Relaxed structures: AlAs0.8125P0.1875/Al0.9375Ga0.0625As on GaAs(001)

Each layer is strained to the substrate's lattice, and an alloy is one quasirandom cell.

A superlattice of the two layers (Al47As44GaP4), relaxed in r2SCAN:
96
Lattice="7.9917 0 0 0 7.9917 0 0 0 33.8443" pbc="T T T"
Al 3.996 -0.001 0.678
Al 0 4.007 0.691
Al 3.996 3.997 0.678
Al 0 7.981 0.691
As 2.003 4.006 2.103
As 5.988 4.006 2.103
As 2.003 7.981 2.103
As 5.988 7.981 2.103
Al 1.996 1.998 3.501
Al 5.996 1.998 3.501
Al 2.037 5.994 3.54
Al 5.955 5.994 3.54
As 0 1.998 4.925
As 3.996 1.998 4.905
As 0 5.994 4.923
P 3.996 5.994 4.905
Al 0 3.998 6.341
Al 3.996 4.038 6.275
Al 3.996 7.95 6.275
Al 0 7.989 6.341
As 2.022 4.002 7.725
As 5.969 4.002 7.725
As 2.022 7.985 7.725
As 5.969 7.985 7.725
Al 2.05 1.998 9.137
Al 5.941 1.998 9.137
Al 2.044 5.994 9.146
Al 5.947 5.994 9.146
As 0 1.998 10.51
P 3.996 1.998 10.512
As 0 5.994 10.508
P 3.996 5.994 10.513
Al 3.996 0 11.839
Al 3.996 3.996 11.839
Al 0 4.003 11.923
Al 0 7.985 11.923
As 2.024 4.005 13.298
As 5.967 4.005 13.298
As 2.024 7.983 13.298
As 5.967 7.983 13.298
Al 2.011 1.998 14.696
Al 5.98 1.998 14.696
Al 2.054 5.994 14.734
Al 5.938 5.994 14.735
As 0 1.998 16.099
As 3.996 1.998 16.124
As 0 5.994 16.094
P 3.996 5.994 16.121
Al 0 4 17.514
Al 3.996 4.038 17.493
Al 3.996 7.949 17.493
Al 0 7.988 17.514
As 2.004 4.004 18.922
As 5.988 4.004 18.922
As 2.004 7.983 18.922
As 5.988 7.983 18.922
Al 2.006 1.998 20.334
Al 5.986 1.998 20.333
Al 1.997 5.994 20.349
Al 5.995 5.994 20.349
As 7.99 1.998 21.748
As 3.997 1.998 21.763
As 0 5.994 21.766
As 3.996 5.994 21.765
Al 0 0.002 23.177
Al 3.996 -0.001 23.181
Al 0 3.993 23.177
Al 3.996 3.996 23.181
As 1.997 0.002 24.597
As 5.995 0.005 24.597
As 1.997 3.994 24.597
As 5.995 3.991 24.597
Al 1.998 1.998 26.017
Al 5.994 1.998 26.021
Al 1.998 5.994 26.012
Ga 5.994 5.994 26.018
As 0.001 1.998 27.435
As 3.995 1.998 27.436
As 0.005 5.994 27.437
As 3.991 5.994 27.438
Al 3.997 0.002 28.855
Al 7.99 0.001 28.852
Al 3.997 3.994 28.855
Al 7.99 3.995 28.852
As 1.997 0.001 30.272
As 5.995 0.002 30.273
As 1.997 3.995 30.272
As 5.995 3.994 30.273
Al 1.992 1.998 31.694
Al 5.999 1.998 31.695
Al 1.996 5.994 31.687
Al 5.995 5.994 31.687
As 0 1.998 33.125
As 3.995 1.998 33.105
As 0 5.994 33.104
As 3.996 5.994 33.103
